Relaxed surfaces of TlCl3 (Pnnm)

Miller indices refer to the conventional cell with roughly a = 6.4 Å, b = 6.0 Å, c = 11.1 Å. A slab's termination, or an adsorbate's site, needn't be the most stable one. Unless it was free, the lattice is the bulk crystal's, which may come from another functional.

A (101) slab (24 Cl and 8 Tl atoms), relaxed in r2SCAN+rVV10:
32
Lattice="5.9547 0 0 0 12.8377 0 0 0 23.5775" pbc="T T F"
Cl 1.852 3.528 6.711
Cl 4.529 6.311 6.699
Cl 1.125 9.947 6.711
Cl 4.403 12.73 6.699
Tl 3.103 1.691 7.499
Tl 5.829 8.11 7.499
Cl 1.519 0.366 9.037
Cl 1.458 6.785 9.037
Cl 4.745 2.972 9.056
Cl 4.187 9.391 9.056
Cl 1.696 3.701 10.748
Cl 1.281 10.12 10.748
Tl 0.133 1.665 10.843
Tl 2.844 8.083 10.843
Cl 4.433 6.023 10.856
Cl 4.499 12.442 10.856
Cl 1.456 0.395 12.721
Tl 3.111 4.754 12.734
Cl 1.521 6.814 12.721
Tl 5.822 11.173 12.734
Cl 4.673 2.718 12.829
Cl 4.259 9.137 12.829
Cl 1.768 3.447 14.521
Cl 4.497 6.053 14.54
Cl 1.21 9.865 14.521
Cl 4.436 12.471 14.54
Tl 0.125 4.727 16.079
Tl 2.852 11.146 16.079
Cl 1.552 0.108 16.879
Cl 4.83 2.89 16.866
Cl 1.425 6.527 16.879
Cl 4.102 9.309 16.866

A (101) slab (24 Cl and 8 Tl atoms), relaxed in r2SCAN+rVV10 with the first 16 atoms held:
32
Lattice="5.9547 0 0 0 12.8377 0 0 0 25.3882" pbc="T T F"
Cl 1.412 0.512 10.853
Cl 4.412 2.607 10.948
Tl 2.977 4.739 10.894
Cl 1.565 6.931 10.853
Cl 4.52 9.026 10.948
Tl 0 11.158 10.894
Cl 1.543 3.592 12.692
Cl 4.52 5.93 12.696
Cl 1.435 10.01 12.692
Cl 4.412 12.349 12.696
Cl 1.543 0.496 14.44
Cl 1.435 6.915 14.44
Cl 4.543 2.591 14.535
Tl 0 4.783 14.494
Cl 4.389 9.01 14.535
Tl 2.977 11.202 14.494
Cl 5.365 2.033 6.812
Cl 3.567 8.452 6.812
Cl 1.603 3.742 8.936
Cl 1.375 10.161 8.936
Tl 5.914 1.691 9.092
Cl 4.441 5.831 9.105
Tl 3.018 8.11 9.092
Cl 4.492 12.25 9.105
Tl 0.04 1.412 16.297
Cl 1.463 3.691 16.284
Tl 2.937 7.831 16.297
Cl 1.514 10.11 16.284
Cl 4.58 5.78 16.452
Cl 4.352 12.199 16.452
Cl 0.59 1.07 18.576
Cl 2.387 7.489 18.576

A (001) slab (12 Cl and 4 Tl atoms), relaxed in r2SCAN+rVV10:
16
Lattice="5.9547 0 0 0 6.3116 0 0 0 23.8474" pbc="T T F"
Cl 4.519 1.669 6.451
Cl 1.435 4.642 6.451
Tl 0 0 7.301
Cl 1.402 1.108 9.175
Cl 4.553 5.204 9.175
Cl 4.395 2.125 10.876
Cl 1.56 4.187 10.876
Tl 0 0 11.088
Tl 2.977 3.156 12.76
Cl 1.418 1.031 12.971
Cl 4.537 5.28 12.971
Cl 4.379 2.048 14.673
Cl 1.576 4.263 14.673
Tl 2.977 3.156 16.547
Cl 1.542 1.486 17.397
Cl 4.413 4.825 17.397

A (011) slab (24 Cl and 8 Tl atoms), relaxed in r2SCAN+rVV10:
32
Lattice="6.3116 0 0 0 12.666 0 0 0 23.8595" pbc="T T F"
Cl 5.77 6.037 6.394
Cl 3.698 12.37 6.394
Cl 0.934 2.065 7.603
Cl 2.222 8.398 7.603
Tl 0.003 4.215 7.792
Tl 3.153 10.548 7.792
Cl 3.972 3.615 8.813
Cl 5.495 9.948 8.813
Cl 0.982 5.544 9.761
Cl 2.174 11.877 9.761
Cl 5.29 0.642 10.63
Cl 4.178 6.975 10.63
Tl 3.086 4.643 11.024
Tl 0.07 10.976 11.024
Cl 2.109 2.305 11.469
Cl 1.047 8.638 11.469
Cl 5.265 4.028 12.39
Cl 4.203 10.361 12.39
Tl 6.242 1.69 12.836
Tl 3.226 8.023 12.836
Cl 2.134 5.691 13.23
Cl 1.022 12.024 13.23
Cl 4.138 0.789 14.098
Cl 5.33 7.122 14.098
Cl 0.816 2.718 15.047
Cl 2.34 9.051 15.047
Tl 3.159 2.118 16.067
Tl 6.309 8.451 16.067
Cl 4.09 4.268 16.256
Cl 5.377 10.601 16.256
Cl 2.614 0.296 17.465
Cl 0.542 6.629 17.465

A (013) slab (48 Cl and 16 Tl atoms), relaxed in r2SCAN+rVV10:
64
Lattice="6.3116 0 0 0 21.0737 0 0 0 25.6584" pbc="T T F"
Cl 0.688 9.48 6.731
Cl 2.467 20.017 6.731
Cl 2.526 5.913 6.786
Cl 0.63 16.45 6.786
Cl 0.823 2.23 7.235
Cl 2.333 12.767 7.235
Tl 2.96 0.704 8.205
Tl 0.196 11.24 8.205
Tl 1.494 4.406 8.271
Tl 1.662 14.943 8.271
Cl 3.993 2.87 8.6
Cl 5.474 13.407 8.6
Cl 5.628 5.952 8.846
Cl 4.105 9.891 8.836
Cl 3.839 16.489 8.846
Cl 5.362 20.428 8.836
Cl 2.245 7.243 10.35
Cl 0.91 17.78 10.35
Cl 2.18 0.359 10.597
Cl 0.976 10.896 10.597
Cl 1.246 3.77 10.662
Cl 1.91 14.307 10.662
Tl 3.19 9.55 11.145
Tl 6.277 20.087 11.145
Tl 0.052 6.093 11.306
Tl 3.104 16.629 11.306
Cl 4.292 4.643 11.996
Cl 5.176 15.18 11.996
Cl 5.314 1.252 12.144
Cl 5.371 8.313 12.063
Cl 4.154 11.789 12.144
Cl 4.096 18.849 12.063
Cl 2.158 9.285 13.514
Cl 0.998 19.822 13.514
Cl 2.215 2.224 13.596
Cl 0.94 12.761 13.596
Cl 1.136 5.894 13.663
Cl 2.02 16.43 13.663
Tl 3.207 4.444 14.352
Tl 6.26 14.981 14.352
Tl 0.035 0.987 14.513
Tl 3.121 11.524 14.513
Cl 4.401 6.766 14.996
Cl 5.066 17.303 14.996
Cl 5.335 10.178 15.061
Cl 4.132 20.715 15.061
Cl 5.401 3.294 15.308
Cl 4.066 13.831 15.308
Cl 0.949 0.646 16.823
Cl 2.473 4.585 16.812
Cl 2.206 11.183 16.823
Cl 0.683 15.122 16.812
Cl 0.838 7.667 17.059
Cl 2.318 18.204 17.059
Tl 4.65 6.131 17.388
Tl 4.818 16.668 17.388
Tl 6.115 9.833 17.453
Tl 3.352 20.37 17.453
Cl 3.979 8.307 18.424
Cl 5.488 18.844 18.424
Cl 3.844 1.057 18.928
Cl 5.682 4.624 18.872
Cl 5.623 11.593 18.928
Cl 3.786 15.16 18.872

A (100) slab (24 Cl and 8 Tl atoms), relaxed in r2SCAN+rVV10:
32
Lattice="5.9547 0 0 0 11.179 0 0 0 25.9515" pbc="T T F"
Cl 3.934 1.962 6.79
Cl 3.934 9.216 6.79
Cl 4.557 5.589 7.111
Tl 3.283 3.643 8.331
Tl 3.283 7.536 8.331
Cl 1.673 5.589 8.94
Cl 1.356 1.965 9.149
Cl 1.356 9.214 9.149
Cl 4.574 0 10.35
Cl 4.505 3.875 10.542
Cl 4.505 7.304 10.542
Tl 0.092 1.916 11.383
Tl 0.092 9.263 11.383
Cl 1.536 0 12.377
Cl 1.497 3.821 12.435
Cl 1.497 7.358 12.435
Cl 4.474 1.769 13.517
Cl 4.474 9.41 13.517
Cl 4.513 5.589 13.575
Tl 3.07 3.674 14.568
Tl 3.07 7.505 14.568
Cl 1.528 1.715 15.409
Cl 1.528 9.464 15.409
Cl 1.596 5.589 15.602
Cl 4.333 3.624 16.803
Cl 4.333 7.555 16.803
Cl 4.65 0 17.011
Tl 0.305 1.946 17.62
Tl 0.305 9.233 17.62
Cl 1.579 0 18.841
Cl 0.957 3.627 19.162
Cl 0.957 7.552 19.162

A (013) slab (72 Cl and 24 Tl atoms), relaxed in r2SCAN+rVV10 with the first 32 atoms held:
96
Lattice="6.3116 0 0 0 21.0737 0 0 0 31.976" pbc="T T F"
Cl 2.155 2.251 13.518
Cl 1.001 12.787 13.518
Cl 2.114 9.34 13.578
Cl 1.042 19.877 13.578
Cl 1.001 5.854 13.663
Cl 2.155 16.391 13.663
Tl 3.156 4.466 14.353
Tl 0 15.003 14.353
Tl 0 1.023 14.464
Tl 3.156 11.56 14.464
Cl 4.198 6.686 15.239
Cl 5.31 10.172 15.154
Cl 5.27 17.223 15.239
Cl 4.157 20.709 15.154
Cl 5.31 3.238 15.3
Cl 4.157 13.775 15.3
Cl 2.114 4.292 16.737
Cl 1.001 7.74 16.676
Cl 1.042 14.829 16.737
Cl 2.155 18.276 16.676
Cl 1.001 0.806 16.822
Cl 2.155 11.343 16.822
Tl 0 9.955 17.512
Tl 3.156 20.492 17.512
Tl 3.156 6.512 17.623
Tl 0 17.049 17.623
Cl 5.31 5.124 18.313
Cl 4.157 15.661 18.313
Cl 4.198 1.638 18.398
Cl 5.27 12.175 18.398
Cl 4.157 8.727 18.458
Cl 5.31 19.264 18.458
Cl 0.709 9.46 6.746
Cl 2.447 19.997 6.746
Cl 2.48 5.907 6.804
Cl 0.676 16.444 6.804
Cl 0.815 2.2 7.231
Cl 2.34 12.736 7.231
Tl 2.977 0.671 8.222
Tl 0.179 11.208 8.222
Tl 1.462 4.375 8.271
Tl 1.693 14.912 8.271
Cl 3.979 2.853 8.614
Cl 5.488 13.39 8.614
Cl 5.589 5.967 8.861
Cl 4.124 9.844 8.851
Cl 3.879 16.504 8.861
Cl 5.344 20.381 8.851
Cl 2.208 7.243 10.383
Cl 0.948 17.78 10.383
Cl 2.175 0.322 10.61
Cl 1.19 3.751 10.648
Cl 0.981 10.858 10.61
Cl 1.966 14.287 10.648
Tl 3.187 9.525 11.174
Tl 6.281 20.062 11.174
Tl 6.308 6.094 11.305
Tl 3.16 16.631 11.305
Cl 4.226 4.65 11.999
Cl 5.242 15.186 11.999
Cl 5.257 1.217 12.097
Cl 4.21 11.754 12.097
Cl 5.309 8.289 12.159
Cl 4.159 18.826 12.159
Cl 1.003 2.689 19.817
Cl 2.153 13.226 19.817
Cl 1.054 9.761 19.879
Cl 2.101 20.298 19.879
Cl 2.086 6.328 19.977
Cl 1.07 16.865 19.977
Tl 0.004 4.884 20.671
Tl 3.152 15.42 20.671
Tl 3.125 1.453 20.802
Tl 0.031 11.989 20.802
Cl 5.122 7.227 21.328
Cl 4.345 17.764 21.328
Cl 5.331 0.12 21.366
Cl 4.136 10.656 21.366
Cl 4.103 3.735 21.593
Cl 5.364 14.271 21.593
Cl 2.188 1.134 23.125
Cl 0.723 5.01 23.115
Cl 0.968 11.671 23.125
Cl 2.433 15.547 23.115
Cl 2.333 8.125 23.362
Cl 0.823 18.662 23.362
Tl 4.849 6.603 23.705
Tl 4.618 17.14 23.705
Tl 3.334 10.307 23.754
Tl 6.133 20.844 23.754
Cl 5.496 8.778 24.745
Cl 3.971 19.315 24.745
Cl 5.603 1.518 25.23
Cl 3.832 5.071 25.172
Cl 3.864 12.055 25.23
Cl 5.635 15.608 25.172
